Relaxed structures: C2/m NbSb2(001) on Amm2 BaTiO3(100)

5 cells of NbSb2(001) on 6 of BaTiO3(100), with [110] along [010]; the film is strained by +4.8% and −1.8% in the plane and −0.7% along its normal. The learned potential PET-MAD placed the film on the substrate, for up to three pairs of terminations. DFT then relaxed up to 6 Å on each side of the interface, with the rest of the substrate held and the rest of the film rigid, and the same atoms of each slab alone.

The interface (30 Ba, 20 Nb, 90 O, 40 Sb and 30 Ti atoms), relaxed in r2SCAN+rVV10:
210
Lattice="-4.0028 4.0134 0 -12.0719 -12.0401 0 0 0 46.08" pbc="T T F"
O -14.018 -9.975 6.794
O -10.004 -9.975 6.794
Ba -12.057 -8.029 6.841
O -9.994 -5.962 6.794
O -5.98 -5.962 6.794
Ba -12.046 -4.016 6.841
Ba -8.033 -4.016 6.841
O -5.97 -1.949 6.794
O -1.956 -1.949 6.794
Ba -8.022 -0.003 6.841
Ba -4.009 -0.003 6.841
Ba -3.998 4.011 6.841
O -12.001 -9.994 8.7
O -14.027 -7.959 8.7
O -10.014 -7.959 8.7
Ti -14.091 -6.054 8.686
Ti -10.077 -6.054 8.686
O -11.99 -5.98 8.7
O -7.977 -5.98 8.7
O -10.003 -3.945 8.7
O -5.99 -3.945 8.7
Ti -10.067 -2.04 8.686
O -7.966 -1.967 8.7
Ti -6.053 -2.04 8.686
O -3.953 -1.967 8.7
O -5.979 0.068 8.7
O -1.966 0.068 8.7
Ti -6.043 1.973 8.686
O -3.942 2.046 8.7
Ti -2.029 1.973 8.686
O -14.019 -9.978 10.729
O -10.005 -9.978 10.729
Ba -16.069 -8.024 10.737
Ba -12.055 -8.024 10.737
O -9.995 -5.965 10.729
O -5.981 -5.965 10.729
Ba -12.045 -4.01 10.737
Ba -8.031 -4.01 10.737
O -5.971 -1.951 10.729
O -1.958 -1.951 10.729
Ba -8.021 0.003 10.737
Ba -4.007 0.003 10.737
Ti -10.101 -10.075 12.699
O -11.985 -9.985 12.699
O -14.019 -7.945 12.699
O -10.006 -7.945 12.699
Ti -10.091 -6.061 12.699
Ti -6.077 -6.061 12.699
O -11.975 -5.971 12.699
O -7.961 -5.971 12.699
O -9.995 -3.932 12.699
O -5.982 -3.932 12.699
O -7.951 -1.958 12.699
Ti -6.067 -2.048 12.699
O -3.937 -1.958 12.699
Ti -2.054 -2.048 12.699
O -5.971 0.081 12.699
O -1.958 0.081 12.699
Ti -2.043 1.965 12.699
O -3.927 2.055 12.699
Ba -12.067 -12.035 14.684
O -14.018 -9.979 14.684
O -10.005 -9.979 14.684
Ba -12.056 -8.021 14.684
Ba -8.043 -8.021 14.684
O -9.994 -5.965 14.684
O -5.981 -5.965 14.684
Ba -8.032 -4.008 14.684
Ba -4.019 -4.008 14.684
O -5.97 -1.952 14.684
O -1.957 -1.952 14.684
Ba -4.008 0.005 14.684
Ti -10.101 -10.075 16.67
O -11.985 -9.985 16.67
O -14.019 -7.945 16.67
O -10.006 -7.945 16.67
Ti -10.091 -6.061 16.67
Ti -6.077 -6.061 16.67
O -11.975 -5.971 16.67
O -7.961 -5.971 16.67
O -9.995 -3.932 16.67
O -5.982 -3.932 16.67
O -7.951 -1.958 16.67
Ti -6.067 -2.048 16.67
O -3.937 -1.958 16.67
Ti -2.054 -2.048 16.67
O -5.971 0.081 16.67
O -1.958 0.081 16.67
Ti -2.043 1.965 16.67
O -3.927 2.055 16.67
Ba -12.067 -12.035 18.656
O -14.018 -9.979 18.656
O -10.005 -9.979 18.656
Ba -12.056 -8.021 18.656
Ba -8.043 -8.021 18.656
O -9.994 -5.965 18.656
O -5.981 -5.965 18.656
Ba -8.032 -4.008 18.656
Ba -4.019 -4.008 18.656
O -5.97 -1.952 18.656
O -1.957 -1.952 18.656
Ba -4.008 0.005 18.656
Ti -10.11 -10.021 20.616
O -14.047 -7.958 20.609
O -9.99 -7.967 20.643
O -11.938 -5.964 20.608
Ti -10.051 -6.037 20.61
O -9.944 -3.947 20.635
Ti -10.017 -2.044 20.611
Ti -6.045 1.959 20.633
Ti -2.07 2.035 20.569
O -3.967 2.075 20.624
O -12.009 -9.947 20.687
O -7.924 -6 20.686
O -5.966 -3.971 20.669
Ti -6.032 -2.057 20.674
O -7.949 -1.96 20.671
O -3.951 -1.953 20.658
O -5.975 0.091 20.698
O -1.976 0.151 20.659
Ba -12.143 -11.961 22.594
Ba -12.071 -7.899 22.552
O -13.924 -6.045 22.565
O -10.016 -5.951 22.631
Ba -11.937 -4.031 22.584
O -5.949 -2.024 22.641
O -1.989 -1.856 22.632
Ba -3.954 0.016 22.614
Ba -7.941 -4.034 22.673
O -9.904 -2.046 22.746
Ba -8.042 -0.024 22.692
O -2.173 2.174 22.737
O -12.132 -9.833 24.265
O -9.893 -8.074 24.378
O -5.905 0.094 24.442
Ti -10.342 -9.873 24.451
Ti -9.789 -6.194 24.541
Ti -14.066 -9.815 24.566
O -7.913 -6.04 24.623
Ti -5.925 -1.877 24.647
Ti -5.949 1.903 24.556
O -10.074 -4.121 24.74
Ti -9.995 -2.178 24.665
O -3.935 -1.936 24.745
O -13.903 -7.77 24.81
O -6.027 -4.032 24.812
O -7.925 -2.216 24.799
O -1.836 0.347 24.803
O -4.069 2.448 24.842
O -11.603 -6.226 25.403
Nb -7.082 -3.433 26.433
Nb -0.888 -0.414 26.552
Nb -13.171 -6.801 26.661
Nb -10.564 -4.946 26.752
Nb -3.835 -1.841 26.832
Sb -12.027 -9.672 27.201
Sb -6.524 -0.614 27.329
Sb -9.078 -7.783 27.353
Sb -9.824 -2.166 27.47
Sb -3.354 0.927 27.455
Sb -14.814 -8.214 28.731
Sb -8.499 -4.896 28.794
Sb -5.255 -3.332 28.844
Sb -11.664 -6.483 29.035
Sb -1.978 -1.723 28.968
Nb -10.277 -9.291 29.464
Nb -11.116 -3.667 29.503
Nb -7.808 -2.083 29.471
Nb -4.642 -0.525 29.51
Nb -1.334 1.052 29.489
Sb -12.29 -9.255 31.49
Sb -9.075 -7.649 31.49
Sb -9.863 -2.03 31.49
Sb -6.648 -0.425 31.49
Sb -3.433 1.18 31.49
Sb -13.598 -6.729 31.951
Sb -10.383 -5.123 31.951
Sb -7.168 -3.518 31.951
Sb -3.953 -1.913 31.951
Sb -0.738 -0.307 31.951
Nb -11.62 -10.685 33.943
Nb -12.408 -5.067 33.943
Nb -9.193 -3.461 33.943
Nb -5.978 -1.856 33.943
Nb -2.763 -0.251 33.943
Sb -14.235 -9.43 34.523
Sb -11.02 -7.824 34.523
Sb -7.805 -6.219 34.523
Sb -8.593 -0.6 34.523
Sb -5.378 1.005 34.523
Sb -13.713 -6.467 36.137
Sb -10.498 -4.862 36.137
Sb -7.284 -3.256 36.137
Sb -4.069 -1.651 36.137
Sb -0.854 -0.046 36.137
Nb -12.341 -9.217 36.697
Nb -9.126 -7.611 36.697
Nb -9.914 -1.993 36.697
Nb -6.699 -0.387 36.697
Nb -3.484 1.218 36.697
Sb -14.41 -9.095 38.688
Sb -11.195 -7.49 38.688
Sb -7.98 -5.885 38.688
Sb -4.765 -4.279 38.688
Sb -5.553 1.339 38.688
Sb -11.787 -10.333 39.315
Sb -12.575 -4.714 39.315
Sb -9.36 -3.109 39.315
Sb -6.145 -1.503 39.315
Sb -2.93 0.102 39.315

The strained slab of C2/m NbSb2(001) alone (20 Nb and 40 Sb atoms), relaxed in r2SCAN+rVV10:
60
Lattice="-4.0028 4.0134 0 -12.0719 -12.0401 0 0 0 25.6" pbc="T T F"
Sb -12.248 -9.252 6.614
Sb -9.033 -7.647 6.614
Sb -9.821 -2.028 6.614
Sb -6.606 -0.423 6.614
Sb -3.391 1.183 6.614
Nb -13.659 -6.419 6.707
Nb -10.444 -4.813 6.707
Nb -7.229 -3.208 6.707
Nb -4.014 -1.603 6.707
Nb -0.799 0.003 6.707
Sb -14.829 -8.1 8.595
Sb -11.614 -6.494 8.595
Sb -8.399 -4.889 8.595
Sb -5.184 -3.284 8.595
Sb -1.969 -1.678 8.595
Nb -10.256 -9.226 8.992
Nb -11.044 -3.607 8.992
Nb -7.829 -2.002 8.992
Nb -4.614 -0.396 8.992
Nb -1.399 1.209 8.992
Sb -12.268 -9.175 11.082
Sb -9.053 -7.569 11.082
Sb -9.841 -1.951 11.082
Sb -6.626 -0.345 11.082
Sb -3.411 1.26 11.082
Sb -13.576 -6.649 11.542
Sb -10.361 -5.043 11.542
Sb -7.146 -3.438 11.542
Sb -3.931 -1.833 11.542
Sb -0.716 -0.227 11.542
Nb -11.598 -10.605 13.534
Nb -12.386 -4.987 13.534
Nb -9.171 -3.381 13.534
Nb -5.956 -1.776 13.534
Nb -2.741 -0.171 13.534
Sb -14.213 -9.35 14.114
Sb -10.998 -7.745 14.114
Sb -7.783 -6.139 14.114
Sb -4.568 -4.534 14.114
Sb -5.356 1.085 14.114
Sb -13.691 -6.387 15.729
Sb -10.476 -4.782 15.729
Sb -7.261 -3.176 15.729
Sb -4.046 -1.571 15.729
Sb -0.831 0.034 15.729
Nb -12.318 -9.137 16.289
Nb -9.103 -7.531 16.289
Nb -9.891 -1.913 16.289
Nb -6.676 -0.307 16.289
Nb -3.461 1.298 16.289
Sb -14.387 -9.015 18.28
Sb -11.172 -7.41 18.28
Sb -7.957 -5.805 18.28
Sb -4.742 -4.199 18.28
Sb -5.53 1.419 18.28
Sb -11.765 -10.253 18.907
Sb -12.552 -4.634 18.907
Sb -9.337 -3.029 18.907
Sb -6.122 -1.423 18.907
Sb -2.908 0.182 18.907

The interface (30 Ba, 20 Nb, 90 O, 40 Sb and 30 Ti atoms), relaxed in r2SCAN+rVV10:
210
Lattice="-4.0028 4.0134 0 -12.0719 -12.0401 0 0 0 48" pbc="T T F"
O -11.915 -9.943 7.307
O -13.974 -7.881 7.309
O -9.96 -7.881 7.309
O -11.905 -5.929 7.307
O -7.891 -5.929 7.307
O -9.95 -3.867 7.309
O -5.936 -3.867 7.309
O -7.881 -1.916 7.307
O -3.867 -1.916 7.307
O -5.926 0.146 7.309
O -1.912 0.146 7.309
O -3.857 2.097 7.307
Ti -14.119 -6.077 7.428
Ti -10.105 -6.077 7.428
Ti -10.095 -2.063 7.428
Ti -6.081 -2.063 7.428
Ti -6.071 1.95 7.428
Ti -2.057 1.95 7.428
Ba -16.066 -8.021 9.226
Ba -12.053 -8.021 9.226
Ba -12.043 -4.007 9.226
Ba -8.029 -4.007 9.226
Ba -8.019 0.006 9.226
Ba -4.005 0.006 9.226
O -14.011 -9.972 9.307
O -14 -5.959 9.307
O -9.987 -5.959 9.307
O -9.976 -1.945 9.307
O -5.963 -1.945 9.307
O -5.952 2.068 9.307
Ti -10.121 -10.093 11.31
O -11.964 -9.976 11.294
O -14.008 -7.926 11.294
O -9.995 -7.926 11.294
Ti -10.11 -6.079 11.31
Ti -6.096 -6.079 11.31
O -11.954 -5.962 11.294
O -7.94 -5.962 11.294
O -9.984 -3.913 11.294
O -5.971 -3.913 11.294
Ti -6.086 -2.066 11.31
Ti -2.073 -2.066 11.31
O -7.93 -1.949 11.294
O -3.916 -1.949 11.294
O -5.96 0.1 11.294
O -1.947 0.1 11.294
Ti -2.062 1.947 11.31
O -3.906 2.064 11.294
Ba -12.067 -12.035 13.275
O -14.018 -9.979 13.275
O -10.005 -9.979 13.275
Ba -12.056 -8.021 13.275
Ba -8.043 -8.021 13.275
O -9.994 -5.965 13.275
O -5.981 -5.965 13.275
Ba -8.032 -4.008 13.275
Ba -4.019 -4.008 13.275
O -5.97 -1.952 13.275
O -1.957 -1.952 13.275
Ba -4.008 0.005 13.275
Ti -10.101 -10.075 15.261
O -11.985 -9.985 15.261
O -14.019 -7.945 15.261
O -10.006 -7.945 15.261
Ti -10.091 -6.061 15.261
Ti -6.077 -6.061 15.261
O -11.975 -5.971 15.261
O -7.961 -5.971 15.261
O -9.995 -3.932 15.261
O -5.982 -3.932 15.261
O -7.951 -1.958 15.261
Ti -6.067 -2.048 15.261
O -3.937 -1.958 15.261
Ti -2.054 -2.048 15.261
O -5.971 0.081 15.261
O -1.958 0.081 15.261
Ti -2.043 1.965 15.261
O -3.927 2.055 15.261
Ba -12.067 -12.035 17.247
O -14.018 -9.979 17.247
O -10.005 -9.979 17.247
Ba -12.056 -8.021 17.247
Ba -8.043 -8.021 17.247
O -9.994 -5.965 17.247
O -5.981 -5.965 17.247
Ba -8.032 -4.008 17.247
Ba -4.019 -4.008 17.247
O -5.97 -1.952 17.247
O -1.957 -1.952 17.247
Ba -4.008 0.005 17.247
Ti -10.101 -10.075 19.232
O -11.985 -9.985 19.232
O -14.019 -7.945 19.232
O -10.006 -7.945 19.232
Ti -10.091 -6.061 19.232
Ti -6.077 -6.061 19.232
O -11.975 -5.971 19.232
O -7.961 -5.971 19.232
O -9.995 -3.932 19.232
O -5.982 -3.932 19.232
O -7.951 -1.958 19.232
Ti -6.067 -2.048 19.232
O -3.937 -1.958 19.232
Ti -2.054 -2.048 19.232
O -5.971 0.081 19.232
O -1.958 0.081 19.232
Ti -2.043 1.965 19.232
O -3.927 2.055 19.232
O -14.062 -10.021 21.199
Ba -16.025 -7.979 21.224
Ba -12.085 -8.048 21.212
O -9.982 -5.96 21.223
O -13.977 -5.942 21.182
Ba -12.023 -3.992 21.22
Ba -7.971 -3.954 21.241
Ba -4.051 -4.03 21.247
O -10.021 -1.999 21.22
O -5.943 -1.932 21.21
Ba -4.005 0.021 21.23
O -1.976 -1.964 21.25
Ti -10.019 -5.998 23.035
Ti -1.99 -1.95 23.07
O -12.021 -10.005 23.18
O -14.04 -7.991 23.188
O -7.986 -1.975 23.232
Ti -14.046 -10.014 23.3
Ti -10.061 -10.02 23.261
O -10.007 -7.925 23.28
O -11.93 -5.99 23.294
O -10 -4.065 23.349
O -5.992 -3.998 23.264
Ti -10.003 -1.981 23.333
Ti -6.019 -1.959 23.341
O -1.981 -0.015 23.313
O -8.061 -6.005 23.365
O -3.907 -1.951 23.376
O -5.995 0.114 23.377
O -4.038 2.048 23.35
O -13.971 -9.974 25.111
O -10.018 -9.986 25.067
Ba -12.067 -8.021 25.143
O -6.016 -1.999 25.138
Ba -12.063 -4.03 25.244
Ba -7.959 -3.981 25.244
O -9.949 -2.017 25.152
Ba -15.933 -7.937 25.267
Ba -4.07 -4.007 25.285
Ba -4.009 0.093 25.297
O -1.853 -1.522 26.235
O -10.216 -6.263 26.282
Nb -10.622 -6.482 28.092
Nb -1.956 -1.247 28.075
Nb -12.348 -9.701 28.504
Sb -13.502 -7.108 28.502
Sb -6.374 -4.65 28.533
Nb -9.168 -3.173 28.547
Sb -4.756 -1.548 28.616
Nb -7.542 -0.125 28.608
Sb -3.033 1.485 28.569
Sb -11.938 -3.958 28.718
Sb -0.352 0.177 30.28
Sb -10.758 -8.489 30.408
Sb -9.225 -5.33 30.378
Sb -7.532 -2.142 30.515
Sb -5.905 1.112 30.493
Nb -13.627 -9.181 30.79
Nb -12.061 -5.899 30.925
Nb -4.808 -3.526 30.862
Nb -10.414 -2.646 30.853
Nb -3.195 -0.3 30.932
Sb -8.098 -7.904 32.929
Sb -13.715 -7.101 32.929
Sb -6.484 -4.693 32.929
Sb -4.87 -1.483 32.929
Sb -3.257 1.728 32.929
Sb -12.234 -9.8 33.389
Sb -10.621 -6.589 33.389
Sb -9.007 -3.379 33.389
Sb -1.776 -0.971 33.389
Sb -7.393 -0.168 33.389
Nb -12.286 -7.775 35.381
Nb -10.672 -4.564 35.381
Nb -3.442 -2.156 35.381
Nb -9.058 -1.354 35.381
Nb -1.828 1.054 35.381
Sb -9.532 -9.17 35.961
Sb -15.148 -8.368 35.961
Sb -7.918 -5.96 35.961
Sb -6.304 -2.749 35.961
Sb -4.69 0.462 35.961
Sb -12.496 -9.684 37.576
Sb -10.882 -6.474 37.576
Sb -9.268 -3.263 37.576
Sb -2.038 -0.855 37.576
Sb -7.654 -0.052 37.576
Nb -8.136 -7.854 38.136
Nb -13.753 -7.051 38.136
Nb -6.522 -4.643 38.136
Nb -4.908 -1.432 38.136
Nb -3.295 1.779 38.136
Sb -9.866 -8.995 40.127
Sb -15.482 -8.192 40.127
Sb -8.252 -5.784 40.127
Sb -6.638 -2.574 40.127
Sb -5.024 0.637 40.127
Sb -12.638 -7.608 40.754
Sb -5.407 -5.2 40.754
Sb -11.024 -4.397 40.754
Sb -3.794 -1.989 40.754
Sb -2.18 1.222 40.754
